Relaxed structures: MoSi2N4 on GaGeTe

In the stack, the two sheets are strained by up to about 3% to share a cell.

The stack (Ga8Ge8Mo7N28Si14Te8), relaxed in r2SCAN+rVV10:
73
Lattice="7.8772 0 0 -3.9386 6.8218 0 0 0 32.6928" pbc="T T F"
Te 0 2.274 6.949
Te 3.938 2.274 6.949
Te -1.97 5.685 6.949
Te 1.969 5.685 6.949
Ga 1.969 1.137 8.257
Ga 5.908 1.137 8.257
Ga 0 4.548 8.257
Ga 3.938 4.548 8.258
Ge 1.969 1.137 10.669
Ge 5.908 1.137 10.669
Ge 0 4.548 10.668
Ge 3.938 4.548 10.669
Ge 0 0 11.499
Ge 3.939 -0.001 11.497
Ge -1.969 3.411 11.499
Ge 1.968 3.411 11.498
Ga 0 0 13.91
Ga -1.968 3.411 13.91
Ga 1.967 3.412 13.909
Ga 0 6.82 13.906
Te -0.001 2.272 15.221
Te 3.935 2.272 15.211
Te -1.965 5.687 15.219
Te 1.969 5.686 15.22
N 6.5 0.496 18.785
N 1.438 1.468 18.785
N 4.251 2.445 18.804
N -0.817 3.422 18.789
N 1.998 4.389 18.79
N -3.069 5.366 18.792
N -0.25 6.343 18.784
Si -0.252 1.795 19.247
Si -1.94 6.666 19.248
Si 4.813 0.82 19.253
Si 2.562 2.767 19.254
Si 5.374 3.745 19.256
Si 0.31 4.718 19.25
Si 3.122 5.692 19.25
N 4.812 0.817 20.992
N -0.252 1.794 20.987
N 2.559 2.768 20.993
N 5.375 3.745 20.994
N 0.31 4.718 20.99
N 3.121 5.692 20.99
N -1.94 6.666 20.988
Mo 0.31 0.17 22.213
Mo 3.123 1.144 22.215
Mo 5.937 2.119 22.215
Mo 0.872 3.093 22.214
Mo 3.685 4.068 22.215
Mo -1.378 5.043 22.215
Mo 1.435 6.017 22.215
N 4.811 0.819 23.44
N -0.253 1.794 23.439
N 2.56 2.768 23.44
N 5.374 3.743 23.44
N 0.31 4.718 23.44
N 3.123 5.693 23.439
N -1.941 6.667 23.439
Si 4.811 0.82 25.179
Si -0.252 1.795 25.178
Si 2.561 2.769 25.179
Si 5.374 3.744 25.179
Si 0.31 4.718 25.179
Si 3.124 5.693 25.179
Si -1.94 6.668 25.179
N 6.5 0.496 25.643
N 1.436 1.47 25.643
N 4.249 2.445 25.643
N -0.815 3.419 25.643
N 1.998 4.394 25.643
N -3.066 5.368 25.643
N -0.252 6.343 25.643
